Relaxed surfaces of Sc3InS6 (C2/c)

Miller indices refer to the conventional cell with roughly a = 7.4 Å, b = 22.1 Å, c = 6.4 Å, beta = 125.3°. A slab's termination, or an adsorbate's site, needn't be the most stable one. Unless it was free, the lattice is the bulk crystal's, which may come from another functional.

A (26-1) slab (8 In, 48 S and 24 Sc atoms), relaxed in r2SCAN:
80
Lattice="10.6001 0 0 -0.1301 15.7507 0 0 0 22.9477" pbc="T T F"
S 8.885 10.726 6.988
S 1.125 2.867 7.072
S 3.628 5.276 7.147
S 6.57 13.187 7.265
S 9.145 0.022 7.469
S 4.027 0.345 7.489
S 6.721 2.532 7.519
S 0.979 12.842 7.519
S 9.264 5.173 7.638
S 1.382 7.957 7.553
S 6.488 8.022 7.583
S 3.959 10.359 7.585
Sc 9.025 13.164 7.646
Sc 9.263 2.691 7.69
In 3.572 2.809 7.744
Sc 1.142 5.275 7.676
Sc 6.407 15.711 7.666
Sc 4.01 7.793 7.778
In 0.6 10.392 7.814
Sc 6.459 10.62 7.756
Sc 3.887 0.036 10.043
In 9.241 0.044 10.094
S 6.539 0.078 10.122
Sc 6.558 2.678 10.052
In 6.633 7.9 10.081
Sc 3.847 10.532 10.092
Sc 1.169 13.13 10.057
S 9.163 2.63 10.158
Sc 9.204 5.315 10.161
S 1.193 5.356 10.182
Sc 1.255 7.921 10.199
S 3.833 7.948 10.216
S 6.43 10.544 10.225
S 9.158 13.21 10.16
S 1.169 15.692 10.162
S 4.002 2.61 10.251
S 6.657 5.241 10.307
S 9.295 7.87 10.259
S 1.252 10.48 10.262
S 3.728 13.155 10.263
S 3.857 0.039 12.641
S 6.511 2.67 12.697
S 6.655 7.875 12.684
S 3.954 10.486 12.722
S 9.131 10.55 12.686
S 6.55 13.083 12.732
Sc 9.129 13.11 12.748
S 1.089 13.16 12.689
S 1.351 2.65 12.789
S 3.974 5.202 12.825
S 9.214 5.339 12.785
S 1.225 7.821 12.788
Sc 1.179 15.716 12.787
S 9.19 15.675 12.766
Sc 3.956 2.601 12.895
In 1.272 5.236 12.854
Sc 6.626 5.244 12.904
Sc 9.215 7.9 12.891
Sc 6.536 10.498 12.856
In 3.75 13.13 12.866
In 9.784 10.638 15.134
In 6.941 2.471 15.204
Sc 3.924 10.411 15.192
Sc 6.373 13.238 15.17
Sc 9.371 0.005 15.272
S 1.25 0.107 15.31
Sc 1.25 2.589 15.258
Sc 3.977 5.319 15.282
Sc 1.358 7.867 15.302
S 3.792 2.748 15.428
S 9.405 8.189 15.429
S 6.424 10.671 15.362
S 3.896 13.008 15.365
S 9.001 13.074 15.394
S 6.487 4.935 15.459
S 1.369 5.257 15.478
S 3.813 7.843 15.683
S 6.885 0.004 15.8
S 9.389 2.413 15.875
S 1.499 10.304 15.96

A (010) slab (2 In, 12 S and 6 Sc atoms), relaxed in r2SCAN:
20
Lattice="6.4415 0 0 -2.2089 6.1264 0 0 0 24.1132" pbc="T T F"
S -0.407 1.382 7.395
S 1.419 4.745 7.395
Sc 1.61 0 7.777
In 0.506 3.063 9.11
Sc 4.831 0 9.212
S 2.716 1.458 9.373
S 4.737 4.668 9.373
S -0.455 1.524 11.04
S 1.466 4.603 11.04
Sc 1.61 0 11.263
Sc 0.506 3.063 12.85
S 2.571 1.539 13.073
S -1.559 4.587 13.073
S 5.842 1.605 14.74
S 1.612 4.521 14.74
Sc 3.727 3.063 14.901
In 1.61 0 15.004
Sc 0.506 3.063 16.336
S 2.523 1.681 16.718
S -1.511 4.445 16.718

A (001) slab (4 In, 24 S and 12 Sc atoms), relaxed in r2SCAN with the first 20 atoms held:
40
Lattice="7.4464 0 0 -3.7232 11.106 0 0 0 23.0198" pbc="T T F"
S 4.744 0.974 10.1
S 4.627 4.582 10.113
S 1.029 8.318 10.134
In 2.808 2.736 10.185
Sc -0.915 2.822 10.185
Sc 2.808 6.482 10.185
S 4.587 8.318 10.235
Sc 2.808 10.16 10.185
S 0.871 0.974 10.27
S 0.988 4.582 10.257
S 2.852 10.132 12.75
Sc 0.915 0.946 12.835
S -0.864 2.788 12.784
Sc 0.915 4.624 12.835
S 2.735 6.524 12.762
Sc 4.639 8.284 12.835
In 0.915 8.37 12.835
S 2.694 2.788 12.885
S -0.904 6.524 12.907
S -1.021 10.132 12.92
S -1.085 6.604 7.12
S -0.629 10.084 7.087
S 2.935 2.775 7.528
Sc 4.636 0.997 7.641
S 6.398 2.806 7.617
Sc 4.693 4.589 7.646
S 2.875 6.554 7.599
S 2.75 10.045 7.564
Sc 0.87 8.174 7.662
In -2.597 8.51 7.667
In 6.32 2.596 15.353
Sc 2.854 2.932 15.358
S 0.848 4.552 15.421
Sc -0.97 6.517 15.374
S -2.674 8.3 15.403
Sc -0.913 10.109 15.379
S 0.973 1.061 15.456
S 0.788 8.331 15.492
S 4.352 1.022 15.932
S 4.808 4.502 15.9

A (100) slab (8 In, 48 S and 24 Sc atoms), relaxed in r2SCAN:
80
Lattice="6.4415 0 0 0 22.2119 0 0 0 27.166" pbc="T T F"
S 2.41 6.69 7.375
S 5.631 15.522 7.375
S 4.98 0.966 7.574
S 1.533 2.946 7.55
S 4.754 19.266 7.55
S 1.76 21.246 7.574
Sc 2.765 1.064 8.702
Sc 5.985 21.148 8.702
Sc 2.451 4.742 8.95
Sc 5.672 17.47 8.95
Sc 6.044 2.562 9.102
Sc 2.823 19.65 9.102
In 2.605 8.119 9.23
In 5.825 14.093 9.23
S 3.774 2.916 10.241
S 0.554 19.296 10.241
S 0.775 0.887 10.46
S 0.506 4.633 10.509
S 3.586 10.078 10.469
S 0.365 12.133 10.469
S 3.727 17.579 10.509
S 3.996 21.324 10.46
S 0.416 8.294 10.584
S 3.637 13.918 10.584
S 3.661 6.358 10.749
S 0.441 15.854 10.749
In 1.721 2.718 11.912
In 4.942 19.493 11.912
Sc 1.477 10.14 12.022
Sc 4.698 12.072 12.022
Sc 1.501 6.476 12.087
Sc 4.657 8.279 12.056
Sc 1.436 13.933 12.056
Sc 4.721 15.736 12.087
S 5.771 10.157 13.387
S 2.55 12.055 13.387
S 2.49 4.517 13.541
S 2.531 8.364 13.461
S 5.752 13.848 13.461
S 5.71 17.695 13.541
S 5.883 6.589 13.625
S 2.662 15.623 13.625
S 5.842 2.742 13.705
S 2.621 19.47 13.705
S 2.602 0.949 13.779
S 5.822 21.263 13.779
Sc 0.454 0.966 15.144
Sc 3.716 2.827 15.11
Sc 0.431 4.63 15.078
Sc 3.651 17.582 15.078
Sc 0.495 19.385 15.11
Sc 3.675 21.246 15.144
In 0.21 8.388 15.254
In 3.431 13.824 15.254
S 4.711 4.748 16.417
S 1.491 17.464 16.417
S 1.515 2.812 16.582
S 4.736 19.4 16.582
S 4.787 1.027 16.697
S 1.425 6.473 16.657
S 1.156 10.219 16.706
S 4.377 11.993 16.706
S 4.646 15.739 16.657
S 1.566 21.184 16.697
S 4.598 8.19 16.925
S 1.378 14.022 16.925
In 5.768 2.987 17.936
In 2.547 19.225 17.936
Sc 2.329 8.544 18.064
Sc 5.549 13.668 18.064
Sc 5.922 6.364 18.216
Sc 2.701 15.848 18.216
Sc 5.608 10.042 18.464
Sc 2.387 12.17 18.464
S 0.398 8.16 19.616
S 3.392 10.14 19.592
S 0.172 12.072 19.592
S 3.619 14.052 19.616
S 5.963 4.416 19.791
S 2.742 17.795 19.791
